Relaxed structures: amorphous Si37La35Hf17Ti11 oxide

A learned potential made each cell by melting and quenching, and DFT then relaxed it at 0 K.

A cell of the glass, with its volume free (Hf6La12O64Si13Ti4), relaxed in r2SCAN+rVV10:
99
Lattice="11.143 0 0 0 11.143 0 0 0 11.143" pbc="T T T"
Si 7.312 3.451 0.178
O 6.611 4.938 0.206
O 7.622 7.635 0.385
O 3.6 9.139 0.358
La 1.131 5.287 0.809
La 10.787 1.892 0.942
O 8.699 3.826 0.935
O 1.32 7.784 0.904
O 10.288 9.227 0.855
Hf 8.459 5.954 0.993
La 7.983 9.766 1.07
O 6.442 2.459 1.156
O 8.653 0.949 1.399
O 3.94 3.856 1.421
La 3.67 1.37 1.463
O 10.283 6.623 1.517
Si 11.057 8.077 1.707
O 4.259 6.324 1.819
O 1.529 0.065 2.158
Si 7.377 1.57 2.157
O 0.553 3.539 2.264
O 6.417 0.256 2.494
La 3.014 8.534 2.467
Si 3.981 4.915 2.641
O 7.898 6.275 2.886
O 0.4 8.264 3.243
O 4.119 10.501 3.2
O 8.297 9.362 3.337
O 2.476 5.158 3.356
O 7.643 2.386 3.491
Si 1.269 0.475 3.679
Si 5.409 0.078 3.807
O 11.046 1.367 3.881
O 4.918 4.481 3.891
O 2.324 1.701 4.088
Hf 1.025 3.339 4.166
O 5.084 1.595 4.293
Si 7.913 6.392 4.471
O 3.852 7.389 4.622
Hf 6.356 3.209 4.785
O 1.291 10.41 4.816
Ti 7.837 9.419 4.993
O 6.169 10.383 4.969
O 7.376 4.978 5.08
O 7.133 7.674 5.116
Ti 3.153 5.772 5.194
O 10.57 3.596 5.332
O 9.382 6.343 5.261
O 2.32 3.94 5.615
La 11.075 8.063 5.557
O 9.434 9.923 5.714
O 8.038 2.693 5.946
La 9.977 1.121 6.072
O 1.824 6.536 6.13
Hf 9.104 4.472 6.337
La 3.446 2.04 6.378
La 4.856 8.69 6.407
Si 1.778 10.557 6.44
O 3.392 10.598 6.387
O 4.393 5.285 6.577
O 5.638 2.75 6.672
O 1.192 0.867 6.9
O 1.067 9.324 7.181
O 7.027 9.455 7.317
O 8.359 0.64 7.729
O 7.153 4.693 7.657
Si 5.639 5.375 7.68
O 5.863 6.983 7.684
O 10.466 5.185 7.815
Hf 7.269 2.473 7.921
O 9.351 2.997 7.873
La 2.36 5.465 8.315
O 9.891 7.753 8.329
Si 7.373 10.662 8.333
O 1.485 3.182 8.434
O 6.097 0.609 8.503
O 3.627 1.28 8.684
Ti 10.866 3.225 8.984
O 4.882 4.874 9.032
Si 10.239 6.3 8.987
O 2.858 7.903 9.103
O 4.649 9.775 9.092
La 7.498 7.678 9.175
Si 4.711 0.273 9.378
Ti 1.786 1.347 9.466
O 10.97 1.485 9.584
O 0.545 6.428 9.696
La 0.724 8.874 9.732
O 7.787 10.008 9.749
O 1.863 10.758 9.721
O 7.365 2.807 9.87
O 9.037 5.958 10.022
Si 3.997 8.566 10.061
O 5.134 7.4 10.325
O 2.833 5.299 10.525
O 10.915 3.889 10.622
O 4.881 0.565 10.921
Hf 4.692 5.567 11.016
O 2.001 1.979 11.129

A cell of the glass, with its volume free (Hf6La12O64Si13Ti4), relaxed in r2SCAN+rVV10:
99
Lattice="10.9969 0 0 0 10.9969 0 0 0 10.9969" pbc="T T T"
La 8.759 2.194 0.124
O 3.198 8.067 0.399
O 9.88 9.255 0.724
O 5.981 9.725 0.664
O 6.605 1.913 0.815
Si 7.443 6.73 0.849
Ti 7.783 9.662 0.785
O 10.598 0.867 0.941
Ti 2.976 2.078 0.938
O 0.794 6.916 0.86
O 10.991 4.117 1.004
O 8.745 5.711 1.031
O 6.055 5.961 1.095
O 3.204 5.582 1.17
Si 2.32 6.906 1.251
Si 10.83 10.332 1.457
O 4.524 3.249 1.65
O 1.365 9.848 1.554
O 4.398 0.828 1.678
Si 5.539 1.981 2.027
O 1.755 1.989 2.14
O 7.631 7.843 2.104
La 3.772 9.605 2.241
O 9.178 2.86 2.326
O 8.094 10.655 2.253
Ti 9.816 4.794 2.358
O 2.526 7.4 2.791
Hf 10.901 1.833 2.916
O 10.491 10.6 3.089
La 4.418 5.682 3.241
O 10.25 6.42 3.208
O 6.147 1.796 3.49
O 8.234 4.986 3.611
O 4.864 8.092 3.611
La 0.613 8.404 3.619
O 0.072 3.799 3.721
Hf 8.306 6.981 3.74
Hf 8.643 10.603 4.291
O 2.554 9.804 4.368
O 6.626 9.945 4.418
O 1.351 1.114 4.544
O 9.765 1.554 4.625
O 2.446 4.604 4.649
O 9.147 8.578 4.627
La 7.425 3.161 4.744
O 5.314 4.198 4.686
Si 5.813 8.54 4.82
Si 0.935 4.201 5.028
O 6.8 7.271 5.018
Si 2.46 0.115 5.283
O 3.939 0.798 5.539
O 7.771 0.782 5.815
O 0.12 5.401 5.838
O 0.444 8.048 5.893
O 10.117 10.373 5.887
Ti 10.977 0.969 6
La 3.805 3.251 6.046
Hf 5.88 0.141 6.1
O 5.109 9.21 6.147
O 0.859 3.035 6.197
O 5.922 2.276 6.725
Si 0.706 6.684 6.691
O 1.683 0.112 6.763
O 4.81 6.697 6.871
Hf 9.54 8.466 6.87
O 2.218 6.426 6.998
O 7.798 9.458 7.022
O 7.347 4.283 7.363
O 8.123 6.913 7.531
O 10.313 1.215 7.722
Si 3.62 6.1 7.714
O 10.636 6.882 7.871
Si 6.702 2.875 8.04
La 10.348 3.785 8.009
O 3.715 4.525 8.039
O 6.235 0.005 8.075
Hf 8.443 0.066 8.129
La 6.014 8.188 8.173
Si 7.666 5.595 8.378
O 8.089 2.133 8.503
O 9.93 9.608 8.489
La 1.059 0.031 9.16
O 6.309 5.933 9.167
O 3.553 6.862 9.202
O 5.729 2.894 9.311
O 8.854 5.043 9.324
O 4.14 9.417 9.295
O 1.53 8.746 9.432
O 0.647 5.05 9.552
Si 3.046 8.342 9.777
O 0.099 2.578 9.874
La 5.315 0.41 10.181
La 10.3 7.18 10.216
O 8.047 10.908 10.194
O 2.877 0.873 10.507
La 4.661 4.762 10.463
Si 0.84 3.863 10.628
O 7.785 7.786 10.637
O 2.414 3.497 10.835

A cell of the glass, with its volume free (Hf6La12O64Si13Ti4), relaxed in r2SCAN+rVV10:
99
Lattice="11.131 0 0 0 11.131 0 0 0 11.131" pbc="T T T"
Si 8.112 4.576 0.244
La 5.183 3.341 0.332
O 0.675 7.738 0.41
O 1.052 1.06 0.458
O 9.636 4.238 0.594
O 4.88 5.776 0.569
O 6.858 8.055 0.607
Ti 10.098 9.103 0.711
La 9.947 1.863 0.792
O 8.883 10.541 0.834
O 3.217 2.101 0.94
La 0.403 5.424 0.908
O 2.886 10.287 0.857
O 7.16 5.035 1.449
Si 1.605 11.038 1.447
La 6.592 10.353 1.585
O 0.425 10.006 1.791
O 6.477 1.579 1.893
Hf 6.127 6.734 1.929
La 2.325 8.238 1.97
O 9.728 8.085 2.282
O 2.485 5.935 2.422
O 0.549 3.303 2.498
O 5.071 8.539 2.616
O 3.969 3.811 2.722
Hf 2.371 2.571 2.809
O 8.775 2.629 2.836
O 1.983 0.584 2.905
O 10.049 5.562 3.097
Si 7.385 1.849 3.18
O 7.62 6.88 3.333
Si 9.26 6.966 3.318
Si 3.624 5.262 3.386
O 5.024 6.075 3.571
O 7.832 0.449 3.946
Hf 10.252 3.647 4.009
Si 4.597 9.222 4.04
O 5.11 10.755 3.974
O 2.981 9.154 4.248
O 6.523 2.715 4.307
O 10.527 1.65 4.791
O 2.384 2.375 4.796
O 3.002 5.13 4.875
O 9.456 7.486 4.872
O 10.583 9.963 5.032
La 1.649 0.159 5.217
O 8.622 4.185 5.176
O 0.371 4.197 5.414
O 5.247 8.519 5.378
Hf 9.26 0.337 5.508
Si 7.423 3.203 5.561
La 6.711 6.619 5.581
O 0.923 7.827 5.56
Si 10.602 8.415 5.585
Ti 2.009 3.953 6.025
La 5.782 0.052 6.134
O 7.892 9.852 6.248
O 7.869 1.838 6.359
La 3.017 7.329 6.374
O 6.591 4.106 6.624
O 3.387 0.473 6.825
O 4.963 5.954 7
O 4.052 3.45 7.103
O 10.003 8.468 7.137
O 1.917 5.394 7.24
O 9.986 0.152 7.415
Si 8.408 8.858 7.421
O 1.732 2.792 7.622
Si 5.222 4.468 7.582
O 7.65 7.423 7.601
Ti 3.375 1.853 8.061
O 2.336 8.548 8.216
O 5.631 10.106 8.251
O 5.328 1.493 8.471
La 7.97 2.997 8.688
O 8.331 9.381 8.95
O 5.82 4.184 9.043
Hf 1.881 4.452 9.036
O 7.651 0.682 9.056
Ti 9.55 11.091 9.147
Si 6.112 0.224 9.186
La 0.331 7.814 9.176
O 2.536 0.86 9.539
O 5.505 7.296 9.544
O 3.258 5.748 9.63
O 9.816 1.705 9.683
O 0.379 5.584 9.663
La 3.581 9.769 9.686
O 3.356 3.049 9.773
Hf 7.524 7.522 9.86
O 8.002 5.555 10.069
O 10.748 10.033 10.072
Si 4.311 6.657 10.43
Si 2.235 2.048 10.718
O 1.132 3.304 10.689
O 9.366 7.822 10.709
O 5.627 11.051 10.695
O 7.553 3.082 10.927
O 3.532 7.905 11.105

A cell of the glass, with its volume free (Hf6La12O64Si13Ti4), relaxed in r2SCAN+rVV10:
99
Lattice="11.255 0 0 0 11.255 0 0 0 11.255" pbc="T T T"
O 5.736 10.333 0.124
La 0.53 10.528 0.417
O 10.24 6.547 0.458
O 6.995 3.18 0.639
La 5.363 5.106 0.913
O 2.718 10.295 1.014
O 8.099 0.792 1.098
Si 0.34 2.341 1.105
La 5.488 1.241 1.169
O 10.247 3.228 1.219
O 1.513 3.474 1.432
O 4.136 3.165 1.591
O 1.247 7.221 1.748
Hf 8.483 2.533 2.003
O 0.492 1.088 2.163
O 3.972 8.242 2.321
Si 2.85 3.678 2.418
O 3.096 5.302 2.373
O 8.421 4.467 2.84
La 10.425 5.967 2.809
Ti 2.69 7.074 2.783
O 6.004 5.677 2.931
Hf 3.484 10.148 2.906
O 4.29 0.65 3.002
O 10.261 9.971 3.139
O 6.883 2.146 3.244
Si 7.422 5.513 3.616
O 9.815 2.068 3.746
O 8.362 6.833 3.665
O 1.753 10.401 3.801
O 2.604 3.137 3.915
Hf 0.001 0.327 4.001
O 0.634 4.881 4.536
O 2.243 7.57 4.482
O 10.639 7.552 4.508
Si 10.204 9.088 4.497
Si 6.6 2.128 4.822
O 3.981 10.102 5
O 1.149 1.48 5.146
O 7.351 5.13 5.221
O 6.047 0.705 5.306
La 3.605 1.365 5.336
Ti 1.025 3.323 5.334
Si 9.475 2.152 5.353
O 5.48 3.197 5.352
O 8.828 9.32 5.396
O 0.046 9.889 5.48
O 9.775 0.595 5.693
O 7.95 2.541 5.661
Hf 2.196 9.321 5.701
La 8.711 6.954 6.113
O 10.495 3.093 6.198
La 1.985 6.102 6.397
O 6.367 7.838 6.527
La 6.003 10.1 6.538
Ti 6.276 4.425 6.631
O 4.769 5.587 6.699
O 3.74 8.038 6.651
O 2.125 3.666 6.769
Ti 9.616 10.364 6.991
O 2.272 10.857 6.992
Si 5.016 7.163 7.093
O 10.937 6.234 7.334
O 1.245 8.282 7.266
O 4.296 1.859 7.693
O 7.465 5.781 7.729
O 9.878 8.596 7.679
O 8.069 10.652 7.796
O 6.592 3.384 8.009
Si 11.186 7.693 7.98
O 10.958 11.087 8.133
Si 1.351 11.189 8.298
O 1.506 1.551 8.415
O 4.91 10.688 8.642
La 10.672 2.648 8.836
Hf 2.848 3.012 8.84
O 2.432 6.237 8.779
O 4.979 7.131 8.766
Si 4.798 1.018 9.011
Si 7.992 5.709 9.26
O 9.013 4.419 9.364
Si 3.891 6.092 9.455
O 4.161 4.487 9.591
O 0.012 7.589 9.644
O 1.789 10.339 9.616
O 8.807 1.724 9.722
O 1.248 3.88 9.708
O 8.605 7.156 9.708
O 6.192 1.401 9.788
Hf 7.384 3.086 9.859
O 3.696 1.579 10.1
O 6.818 5.227 10.257
La 7.895 10.831 10.402
La 3.955 9.334 10.524
Si 9.874 7.663 10.608
La 1.254 5.797 10.936
O 0.334 1.518 10.968
O 3.724 6.691 10.978
O 9.712 9.21 11.028

A cell of the glass, with its volume free (Hf6La14O65Si13Ti3), relaxed in r2SCAN+rVV10:
101
Lattice="11.1386 0 0 0 11.1386 0 0 0 11.1386" pbc="T T T"
La 5.13 10.688 0.042
O 9.791 1.734 0.07
Si 9.849 0.141 0.344
O 3.694 6.594 0.378
Si 6.675 3.212 0.491
O 1.548 2.041 0.637
Ti 3.284 2.563 0.555
O 5.124 3.238 0.945
Si 5.027 7.388 0.921
Si 10.745 8.035 0.936
O 7.099 9.762 0.974
O 0.048 6.449 1.088
O 3.816 0.913 1.307
O 9.198 8.203 1.534
O 0.785 8.829 1.646
O 4.446 8.762 1.558
O 10.553 4.093 1.767
La 1.781 10.983 1.821
O 7.526 3.516 1.86
O 9.53 11.024 1.905
La 7.861 5.984 1.956
O 5.552 6.284 2.003
O 2.98 3.682 2.149
Si 11.029 5.487 2.402
Hf 8.044 9.708 2.794
La 9.888 2.122 2.981
La 2.575 7.701 3.028
La 5.249 4.028 3.145
O 1.356 5.454 3.146
O 7.148 8.026 3.291
O 9.882 6.045 3.385
Si 2.103 4.004 3.458
O 0.42 0.447 3.693
O 6.908 11.115 3.708
O 0.927 2.993 3.84
O 2.291 9.79 3.882
O 6.97 5.373 4.132
O 9.425 9.268 4.281
O 6.279 2.497 4.516
O 0.618 7.927 4.527
O 3.251 3.984 4.619
O 4.228 7.607 4.6
O 4.35 0.627 4.685
Si 5.952 0.923 4.654
Hf 6.217 7.206 4.894
Hf 0.304 9.937 4.923
O 9.231 2.745 5.051
Hf 9.905 7.278 5.09
La 2.089 1.567 5.374
O 9.894 0.282 5.87
O 8.047 7.393 5.864
La 3.799 9.574 5.909
O 6.445 0.46 6.181
La 7.546 4.193 6.207
Si 9.782 1.829 6.313
O 10.051 5.598 6.305
O 5.979 8.746 6.348
O 1.571 10.683 6.289
O 5.674 5.814 6.396
O 1.664 5.204 6.466
O 0.095 2.538 6.686
O 10.359 8.58 6.662
La 8.208 9.755 6.671
Ti 0.192 4.452 6.948
La 3.828 4.592 7.008
O 5.82 2.769 7.436
O 8.673 2.21 7.458
O 2.859 2.544 7.469
Si 5.919 1.171 7.574
O 4.406 0.492 7.885
O 3.666 8.353 8.003
O 7.652 5.45 8.309
La 5.955 7.254 8.292
La 10.535 7.217 8.541
O 6.924 0.451 8.638
O 10.205 0.465 8.635
Si 3.283 1.491 8.608
O 0.071 4.928 8.689
O 1.125 9.092 8.669
O 8.02 8.523 8.779
O 1.903 0.766 9.015
O 4.235 5.674 9.066
Si 2.597 8.537 9.208
Ti 0.537 10.793 9.162
Hf 8.502 1.54 9.43
O 8.96 3.607 9.736
O 2.036 7.004 9.658
Si 8.09 4.99 9.782
O 3.957 1.987 9.977
Si 3.101 5.83 10.209
O 3.199 9.538 10.323
O 8.777 6.275 10.545
O 10.337 8.404 10.543
O 8.748 10.658 10.471
O 2.427 4.414 10.607
La 0.157 3.622 10.667
Hf 8.169 8.629 10.748
O 7.007 1.853 10.841
O 6.826 4.605 10.754
O 6.184 7.667 10.883
O 0.216 10.82 11.024

A cell of the glass, with its volume free (Hf6La12O64Si13Ti4), relaxed in r2SCAN+rVV10:
99
Lattice="11.0024 0 0 0 11.0024 0 0 0 11.0024" pbc="T T T"
O 3.398 10.823 0.005
La 5.219 6.847 0.089
O 7.658 7.054 0.125
Ti 8.771 5.362 0.354
O 5.263 9.168 0.426
Si 3.567 4.222 0.469
O 5.177 4.212 0.499
O 10.388 4.287 0.491
O 0.127 9.041 0.456
Hf 6.733 10.661 0.521
O 10.285 1.654 0.62
Hf 6.705 2.794 1.112
O 1.719 1.209 1.309
O 9.699 6.498 1.554
O 2.563 7.151 1.721
O 7.722 4.682 1.786
Si 0.256 1.547 1.925
O 2.918 4.458 1.941
Ti 3.33 0.278 1.964
O 7.443 1.07 1.989
O 7.359 9.5 2.072
Hf 7.975 7.547 2.26
O 5.92 7.042 2.392
O 5.101 10.8 2.397
O 10.689 0.172 2.666
Si 2.694 5.877 2.715
La 0.549 8.568 2.662
O 2.612 9.903 2.767
O 0.159 2.804 2.897
O 5.615 3.093 2.872
La 9.897 4.743 3.221
O 9.396 8.493 3.298
O 3.417 1.607 3.424
O 1.208 5.779 3.491
La 4.493 8.611 3.521
Ti 6.957 10.771 3.471
O 3.82 6.131 3.848
Si 4.847 2.157 3.954
La 6.057 5.215 4.001
O 7.996 6.404 3.985
Si 10.168 10.982 4.197
O 8.579 10.886 4.447
O 5.971 1.092 4.504
O 8.457 3.174 4.542
O 6.487 9.28 4.476
O 0.081 9.766 4.726
O 10.596 1.306 5.04
Si 1.122 6.297 5.083
O 1.962 7.718 5.09
O 4.58 3.082 5.278
Si 9.722 2.641 5.387
O 10.584 6.482 5.412
O 10.891 3.749 5.533
La 8.612 8.343 5.556
La 2.093 2.406 5.712
O 2.041 5.364 6.042
O 3.077 0.28 6.084
O 5.363 6.472 6.208
O 3.993 8.88 6.352
La 6.683 2.194 6.526
Hf 3.289 6.965 6.617
La 1.079 9.65 6.794
O 9.113 2.426 6.89
O 9.824 10.102 7.028
Si 4.048 10.379 6.979
O 5.609 10.901 7.032
O 8.65 6.668 7.232
O 6.468 4.29 7.285
O 0.788 0.982 7.443
La 10.126 4.917 7.565
Si 5.658 5.633 7.588
O 7.371 8.956 7.84
O 2.64 2.882 7.931
O 1.914 7.665 7.865
Hf 9.867 0.794 8.015
O 4.022 5.442 7.989
O 7.72 0.634 8.217
Si 6.715 10.375 8.16
O 3.459 10.397 8.535
O 6.234 6.498 8.841
Ti 2.689 4.374 8.893
O 1.109 5.171 8.871
Hf 8.155 7.369 8.996
O 10.418 2.616 9.247
O 10.025 8.209 9.36
O 9.01 5.551 9.521
O 5.791 10.245 9.489
O 10.802 10.759 9.558
La 1.853 1.156 9.695
O 3.581 8.246 9.92
La 1.461 7.273 10.138
Si 4.252 9.728 10.11
Si 10.045 9.535 10.344
O 2.868 3.141 10.492
O 3.187 5.539 10.545
O 8.499 9.967 10.631
Si 9.851 2.932 10.728
O 8.241 3.198 10.761
O 5.887 1.43 10.993
